Relaxed crystal structures

SiC (P-3m1), relaxed in r2SCAN+rVV10:
{"group": "P-3m1", "cell": {"a": 3.079, "c": 30.437}, "sites": [["Si", "2c", 0, 0, 0.0391], ["C", "2d", "1/3", "2/3", 0.0601], ["Si", "2d", "1/3", "2/3", 0.122], ["C", "2d", "2/3", "1/3", 0.1426], ["Si", "2d", "2/3", "1/3", 0.2045], ["C", "2c", 0, 0, 0.2252], ["Si", "2c", 0, 0, 0.2871], ["C", "2d", "1/3", "2/3", 0.3077], ["Si", "2d", "1/3", "2/3", 0.3696], ["C", "2d", "2/3", "1/3", 0.3902], ["Si", "2d", "2/3", "1/3", 0.4521], ["C", "2c", 0, 0, 0.4733]]}

GeSi7C8 (F-43m), relaxed in r2SCAN:
{"group": "F-43m", "cell": {"a": 8.766}, "sites": [["Ge", "4a", 0, 0, 0], ["Si", "4b", 0.5, 0.5, 0.5], ["Si", "24g", 0.0004, 0.25, 0.25], ["C", "16e", 0.1284, 0.1284, 0.1284], ["C", "16e", 0.6251, 0.6251, 0.6251]]}

TiSi7C8 (F-43m), relaxed in r2SCAN+rVV10:
{"group": "F-43m", "cell": {"a": 8.799}, "sites": [["Ti", "4a", 0, 0, 0], ["Si", "4b", 0.5, 0.5, 0.5], ["Si", "24g", 0.0002, 0.25, 0.25], ["C", "16e", 0.1304, 0.1304, 0.1304], ["C", "16e", 0.625, 0.625, 0.625]]}

SiC (Pm-3n), relaxed in r2SCAN+rVV10:
{"group": "Pm-3n", "cell": {"a": 5.317}, "sites": [["Si", "6c", 0.25, 0, 0.5], ["C", "6d", 0.25, 0.5, 0]]}

Si3C5 (P-43m), relaxed in r2SCAN+rVV10:
{"group": "P-43m", "cell": {"a": 4.181}, "sites": [["C", "1a", 0, 0, 0], ["Si", "3c", 0, 0.5, 0.5], ["C", "4e", 0.2304, 0.2304, 0.2304]]}

SiC3 (I-42d), relaxed in r2SCAN+rVV10:
{"group": "I-42d", "cell": {"a": 4.028, "c": 7.771}, "sites": [["Si", "4a", 0, 0, 0], ["C", "4b", 0, 0, 0.5], ["C", "8d", 0.3037, 0.25, 0.125]]}
